Relaxed structures from a DFT study of RuH2(PF3) adsorbed on Ru(0001)

They can include metastable forms and reference structures, such as a clean host or a free molecule. Learned potentials proposed many of the starting structures, and made any amorphous part.

A slab (F3H2PRu65), relaxed in rev-vdW-DF2 with the first 32 atoms held:
71
Lattice="10.8425 0 0 -5.4212 9.3898 0 0 0 25" pbc="T T F"
Ru 0 1.565 6
Ru 2.711 1.565 6
Ru 5.421 1.565 6
Ru 8.132 1.565 6
Ru -1.355 3.912 6
Ru 1.355 3.912 6
Ru 4.066 3.912 6
Ru 6.777 3.912 6
Ru -2.711 6.26 6
Ru 0 6.26 6
Ru 2.711 6.26 6
Ru 5.421 6.26 6
Ru -4.066 8.607 6
Ru -1.355 8.607 6
Ru 1.355 8.607 6
Ru 4.066 8.607 6
Ru 1.355 0.783 8.138
Ru 4.066 0.783 8.138
Ru 6.777 0.783 8.138
Ru 9.487 0.783 8.138
Ru 0 3.13 8.138
Ru 2.711 3.13 8.138
Ru 5.421 3.13 8.138
Ru 8.132 3.13 8.138
Ru -1.355 5.477 8.138
Ru 1.355 5.477 8.138
Ru 4.066 5.477 8.138
Ru 6.777 5.477 8.138
Ru -2.711 7.825 8.138
Ru 0 7.825 8.138
Ru 2.711 7.825 8.138
Ru 5.421 7.825 8.138
Ru 0.002 1.563 10.266
Ru 2.721 1.557 10.265
Ru 5.423 1.562 10.27
Ru 8.138 1.564 10.262
Ru -1.349 3.908 10.264
Ru 1.354 3.919 10.264
Ru 4.073 3.91 10.273
Ru 6.792 3.919 10.252
Ru -2.698 6.266 10.286
Ru 0.004 6.26 10.277
Ru 2.719 6.257 10.276
Ru 5.422 6.256 10.267
Ru -4.059 8.599 10.265
Ru -1.351 8.605 10.28
Ru 1.362 8.603 10.271
Ru 4.07 8.601 10.267
Ru 1.328 0.763 12.33
Ru 6.786 0.782 12.329
Ru 9.486 0.775 12.323
Ru 0.004 3.129 12.331
Ru 2.549 3.055 12.349
Ru 8.129 3.131 12.328
Ru -1.349 5.466 12.332
Ru 1.343 5.482 12.333
Ru 6.805 5.497 12.332
Ru -2.711 7.83 12.334
Ru 0.009 7.834 12.332
Ru 2.722 7.811 12.332
Ru 5.417 7.826 12.332
Ru 4.055 0.803 12.395
Ru 5.585 3.065 12.368
Ru 4.062 5.584 12.397
H 3.412 1.953 13.82
Ru 4.196 3.653 14.164
H 4.356 5.34 14.334
P 5.597 3.276 15.86
F 6.936 4.111 15.927
F 6.231 1.842 16.05
F 5.121 3.501 17.352

A slab (F3H2PRu65), relaxed in rev-vdW-DF2 with the first 32 atoms held:
71
Lattice="10.8425 0 0 -5.4212 9.3898 0 0 0 25" pbc="T T F"
Ru 0 1.565 6
Ru 2.711 1.565 6
Ru 5.421 1.565 6
Ru 8.132 1.565 6
Ru -1.355 3.912 6
Ru 1.355 3.912 6
Ru 4.066 3.912 6
Ru 6.777 3.912 6
Ru -2.711 6.26 6
Ru 0 6.26 6
Ru 2.711 6.26 6
Ru 5.421 6.26 6
Ru -4.066 8.607 6
Ru -1.355 8.607 6
Ru 1.355 8.607 6
Ru 4.066 8.607 6
Ru 1.355 0.783 8.138
Ru 4.066 0.783 8.138
Ru 6.777 0.783 8.138
Ru 9.487 0.783 8.138
Ru 0 3.13 8.138
Ru 2.711 3.13 8.138
Ru 5.421 3.13 8.138
Ru 8.132 3.13 8.138
Ru -1.355 5.477 8.138
Ru 1.355 5.477 8.138
Ru 4.066 5.477 8.138
Ru 6.777 5.477 8.138
Ru -2.711 7.825 8.138
Ru 0 7.825 8.138
Ru 2.711 7.825 8.138
Ru 5.421 7.825 8.138
Ru 0.012 1.569 10.281
Ru 2.715 1.565 10.278
Ru 5.433 1.563 10.274
Ru 8.132 1.565 10.276
Ru -1.348 3.909 10.275
Ru 1.361 3.906 10.277
Ru 4.075 3.913 10.276
Ru 6.783 3.909 10.267
Ru -2.705 6.258 10.264
Ru 0.007 6.25 10.26
Ru 2.716 6.255 10.267
Ru 5.426 6.259 10.265
Ru -4.059 8.604 10.274
Ru -1.353 8.611 10.255
Ru 1.367 8.606 10.252
Ru 4.076 8.605 10.261
Ru 1.369 0.776 12.331
Ru 4.037 0.799 12.331
Ru 9.51 0.798 12.334
Ru 0.006 3.143 12.332
Ru 2.719 3.138 12.333
Ru 5.428 3.12 12.331
Ru 8.133 3.148 12.333
Ru -1.364 5.463 12.329
Ru 1.357 5.461 12.343
Ru 4.059 5.493 12.332
Ru 6.78 5.479 12.328
Ru -2.716 7.828 12.327
Ru 5.423 7.821 12.328
Ru 6.785 0.843 12.384
Ru -0.062 7.789 12.355
Ru 2.781 7.796 12.378
H -0.115 7.815 14.091
H 6.77 0.774 14.27
Ru 1.59 8.488 14.363
F 9.702 0.769 15.31
P 3.342 8.909 15.616
F 4.495 7.848 15.836
F 3.076 9.248 17.141

A slab (F3H2PRu65), relaxed in rev-vdW-DF2 with the first 32 atoms held:
71
Lattice="10.8425 0 0 -5.4212 9.3898 0 0 0 25" pbc="T T F"
Ru 0 1.565 6
Ru 2.711 1.565 6
Ru 5.421 1.565 6
Ru 8.132 1.565 6
Ru -1.355 3.912 6
Ru 1.355 3.912 6
Ru 4.066 3.912 6
Ru 6.777 3.912 6
Ru -2.711 6.26 6
Ru 0 6.26 6
Ru 2.711 6.26 6
Ru 5.421 6.26 6
Ru -4.066 8.607 6
Ru -1.355 8.607 6
Ru 1.355 8.607 6
Ru 4.066 8.607 6
Ru 1.355 0.783 8.138
Ru 4.066 0.783 8.138
Ru 6.777 0.783 8.138
Ru 9.487 0.783 8.138
Ru 0 3.13 8.138
Ru 2.711 3.13 8.138
Ru 5.421 3.13 8.138
Ru 8.132 3.13 8.138
Ru -1.355 5.477 8.138
Ru 1.355 5.477 8.138
Ru 4.066 5.477 8.138
Ru 6.777 5.477 8.138
Ru -2.711 7.825 8.138
Ru 0 7.825 8.138
Ru 2.711 7.825 8.138
Ru 5.421 7.825 8.138
Ru 0.009 1.564 10.278
Ru 2.715 1.564 10.286
Ru 5.423 1.561 10.263
Ru 8.143 1.567 10.263
Ru -1.351 3.909 10.266
Ru 1.362 3.905 10.286
Ru 4.071 3.909 10.269
Ru 6.782 3.909 10.266
Ru -2.705 6.258 10.263
Ru 0.006 6.253 10.256
Ru 2.711 6.255 10.266
Ru 5.427 6.258 10.264
Ru -4.061 8.601 10.27
Ru -1.354 8.605 10.259
Ru 1.361 8.605 10.283
Ru 4.078 8.609 10.267
Ru 1.35 0.772 12.333
Ru 4.061 0.788 12.344
Ru 9.502 0.789 12.333
Ru -0.008 3.128 12.333
Ru 2.722 3.134 12.333
Ru 5.418 3.142 12.331
Ru 8.133 3.128 12.328
Ru -1.357 5.482 12.33
Ru 1.355 5.456 12.343
Ru 4.073 5.469 12.328
Ru 6.779 5.476 12.323
Ru -2.704 7.816 12.332
Ru 5.415 7.826 12.329
Ru 6.783 0.933 12.371
Ru -0.135 7.743 12.387
Ru 2.834 7.756 12.37
H 6.262 0.829 14.227
H 2.487 7.383 14.241
Ru 1.179 8.516 14.174
P 0.046 7.83 15.964
F -0.229 6.286 16.143
F -1.438 8.334 16.163
F 0.578 8.13 17.422

A slab (F3H2PRu65), relaxed in rev-vdW-DF2 with the first 32 atoms held:
71
Lattice="10.8425 0 0 -5.4212 9.3898 0 0 0 25" pbc="T T F"
Ru 0 1.565 6
Ru 2.711 1.565 6
Ru 5.421 1.565 6
Ru 8.132 1.565 6
Ru -1.355 3.912 6
Ru 1.355 3.912 6
Ru 4.066 3.912 6
Ru 6.777 3.912 6
Ru -2.711 6.26 6
Ru 0 6.26 6
Ru 2.711 6.26 6
Ru 5.421 6.26 6
Ru -4.066 8.607 6
Ru -1.355 8.607 6
Ru 1.355 8.607 6
Ru 4.066 8.607 6
Ru 1.355 0.783 8.138
Ru 4.066 0.783 8.138
Ru 6.777 0.783 8.138
Ru 9.487 0.783 8.138
Ru 0 3.13 8.138
Ru 2.711 3.13 8.138
Ru 5.421 3.13 8.138
Ru 8.132 3.13 8.138
Ru -1.355 5.477 8.138
Ru 1.355 5.477 8.138
Ru 4.066 5.477 8.138
Ru 6.777 5.477 8.138
Ru -2.711 7.825 8.138
Ru 0 7.825 8.138
Ru 2.711 7.825 8.138
Ru 5.421 7.825 8.138
Ru 0.005 1.571 10.271
Ru 2.722 1.564 10.268
Ru 5.433 1.558 10.274
Ru 8.137 1.562 10.271
Ru -1.347 3.911 10.266
Ru 1.36 3.91 10.28
Ru 4.064 3.908 10.285
Ru 6.766 3.917 10.251
Ru 2.713 6.247 10.278
Ru -2.707 6.257 10.264
Ru 0.008 6.258 10.27
Ru 5.43 6.257 10.261
Ru -4.06 8.602 10.266
Ru -1.347 8.607 10.268
Ru 1.358 8.607 10.273
Ru 4.064 8.591 10.265
Ru 9.632 0.666 12.33
Ru 1.379 0.769 12.332
Ru 4.075 0.779 12.335
Ru 2.706 3.116 12.333
Ru 5.395 3.135 12.334
Ru -1.355 5.496 12.331
Ru 1.352 5.476 12.335
Ru 4.074 5.488 12.332
Ru 6.782 5.476 12.33
Ru -2.699 7.822 12.323
Ru 0.008 7.841 12.333
Ru 2.713 7.795 12.332
Ru 5.415 7.822 12.331
Ru 6.706 0.728 12.408
Ru -0.025 3.095 12.404
Ru 8.11 3.314 12.363
H -0.658 2.211 13.964
Ru 8.377 1.845 14.155
H 6.853 1.058 14.317
P 8.022 3.255 15.854
F 6.608 3.947 15.974
F -1.935 4.556 15.982
F 8.155 2.756 17.349

A slab (F3H2PRu65), relaxed in rev-vdW-DF2 with the first 32 atoms held:
71
Lattice="10.8425 0 0 -5.4212 9.3898 0 0 0 25" pbc="T T F"
Ru 0 1.565 6
Ru 2.711 1.565 6
Ru 5.421 1.565 6
Ru 8.132 1.565 6
Ru -1.355 3.912 6
Ru 1.355 3.912 6
Ru 4.066 3.912 6
Ru 6.777 3.912 6
Ru -2.711 6.26 6
Ru 0 6.26 6
Ru 2.711 6.26 6
Ru 5.421 6.26 6
Ru -4.066 8.607 6
Ru -1.355 8.607 6
Ru 1.355 8.607 6
Ru 4.066 8.607 6
Ru 1.355 0.783 8.138
Ru 4.066 0.783 8.138
Ru 6.777 0.783 8.138
Ru 9.487 0.783 8.138
Ru 0 3.13 8.138
Ru 2.711 3.13 8.138
Ru 5.421 3.13 8.138
Ru 8.132 3.13 8.138
Ru -1.355 5.477 8.138
Ru 1.355 5.477 8.138
Ru 4.066 5.477 8.138
Ru 6.777 5.477 8.138
Ru -2.711 7.825 8.138
Ru 0 7.825 8.138
Ru 2.711 7.825 8.138
Ru 5.421 7.825 8.138
Ru 0.01 1.557 10.265
Ru 2.712 1.561 10.269
Ru 5.427 1.564 10.262
Ru 8.133 1.563 10.266
Ru -1.357 3.918 10.264
Ru 1.363 3.91 10.274
Ru 4.082 3.919 10.252
Ru 6.783 3.908 10.264
Ru -2.707 6.26 10.277
Ru 0.008 6.257 10.276
Ru 2.711 6.256 10.268
Ru 5.433 6.266 10.286
Ru -4.061 8.605 10.281
Ru -1.349 8.603 10.271
Ru 1.36 8.601 10.267
Ru 4.072 8.599 10.265
Ru 4.076 0.782 12.329
Ru 6.775 0.775 12.324
Ru 9.46 0.763 12.33
Ru -0.163 3.054 12.347
Ru 5.419 3.131 12.329
Ru 8.135 3.129 12.331
Ru -1.367 5.482 12.333
Ru 4.095 5.497 12.332
Ru 6.783 5.466 12.332
Ru -2.702 7.834 12.332
Ru 0.012 7.81 12.332
Ru 2.706 7.826 12.332
Ru 5.421 7.83 12.334
Ru 1.344 0.805 12.395
Ru 2.876 3.063 12.368
Ru 1.351 5.583 12.399
H 0.705 1.95 13.833
Ru 1.485 3.645 14.162
H 1.648 5.335 14.332
P 2.865 3.225 15.865
F 3.468 1.776 16.041
F 4.219 4.032 15.956
F 2.377 3.44 17.355
